Relaxed surfaces of ZrTiZn2 (P4/mmm)

Miller indices refer to the conventional cell with roughly a = 3.2 Å, c = 6.5 Å. A slab's termination, or an adsorbate's site, needn't be the most stable one. Unless it was free, the lattice is the bulk crystal's, which may come from another functional.

A (110) slab (4 Ti, 8 Zn and 4 Zr atoms), relaxed in RPBE:
16
Lattice="4.6175 0 0 0 6.5801 0 0 0 21.9263" pbc="T T F"
Zn 2.309 1.748 7.288
Zn 2.309 4.832 7.288
Zr 0 0 7.611
Ti 0 3.29 7.632
Ti 2.309 3.29 9.617
Zr 2.309 0 9.775
Zn 0 1.832 9.944
Zn 0 4.749 9.944
Zn 2.309 1.832 11.982
Zn 2.309 4.749 11.982
Zr 0 0 12.151
Ti 0 3.29 12.31
Zr 2.309 0 14.315
Ti 2.309 3.29 14.294
Zn 0 1.748 14.639
Zn 0 4.832 14.639

A (110) slab with Cl added as an adsorbate (1 Cl, 8 Ti, 16 Zn and 8 Zr atoms), relaxed in RPBE with the first 16 atoms held:
33
Lattice="4.6175 6.5801 0 -4.6175 6.5801 0 0 0 21.9263" pbc="T T F"
Zn -2.309 4.832 6.038
Zn 2.309 4.832 6.038
Zn -2.309 8.328 6.038
Zn 2.309 8.328 6.038
Zr 0 0 6.361
Ti 0 3.29 6.382
Zr 0 6.58 6.361
Ti 0 9.87 6.382
Ti -2.309 3.29 8.367
Ti 2.309 3.29 8.367
Zr -2.309 6.58 8.525
Zr 2.309 6.58 8.525
Zn 0 1.832 8.694
Zn 0 4.749 8.694
Zn 0 8.412 8.694
Zn 0 11.329 8.694
Zn -2.309 8.434 10.708
Zn 2.309 8.413 10.698
Zn -2.309 4.756 10.761
Zn 2.309 4.751 10.793
Zr 0.015 6.6 10.895
Zr 4.602 6.6 10.895
Ti 0.005 3.236 11.069
Ti -0.005 9.816 11.069
Zr -2.309 6.776 13.036
Ti 2.309 9.76 13.026
Zr 2.309 6.689 13.112
Ti -2.309 9.803 13.129
Zn -0.163 4.883 13.172
Zn 0.163 11.463 13.172
Zn -0.01 1.786 13.496
Zn 0.01 8.366 13.496
Cl 2.309 4.858 14.991

A (110) slab with Cl added as an adsorbate (1 Cl, 8 Ti, 16 Zn and 8 Zr atoms), relaxed in RPBE with the first 16 atoms held:
33
Lattice="4.6175 6.5801 0 -4.6175 6.5801 0 0 0 21.9263" pbc="T T F"
Zn -2.309 4.832 6.038
Zn 2.309 4.832 6.038
Zn -2.309 8.328 6.038
Zn 2.309 8.328 6.038
Zr 0 0 6.361
Ti 0 3.29 6.382
Zr 0 6.58 6.361
Ti 0 9.87 6.382
Ti -2.309 3.29 8.367
Ti 2.309 3.29 8.367
Zr -2.309 6.58 8.525
Zr 2.309 6.58 8.525
Zn 0 1.832 8.694
Zn 0 4.749 8.694
Zn 0 8.412 8.694
Zn 0 11.329 8.694
Zn 2.306 4.754 10.741
Zn 2.306 8.407 10.741
Zn -2.309 4.782 10.761
Zn -2.309 8.378 10.761
Zr -4.585 6.58 10.919
Zr -0.033 6.58 10.921
Ti -0.001 3.287 11.009
Ti -0.001 9.873 11.009
Ti -2.308 3.383 13.039
Zr 2.315 6.58 13.02
Ti -2.308 9.777 13.039
Zn -0.062 1.78 13.289
Zn 0.069 4.806 13.286
Zn 0.069 8.355 13.286
Zn -0.062 11.38 13.289
Zr -2.307 6.58 13.505
Cl -2.281 6.58 15.88
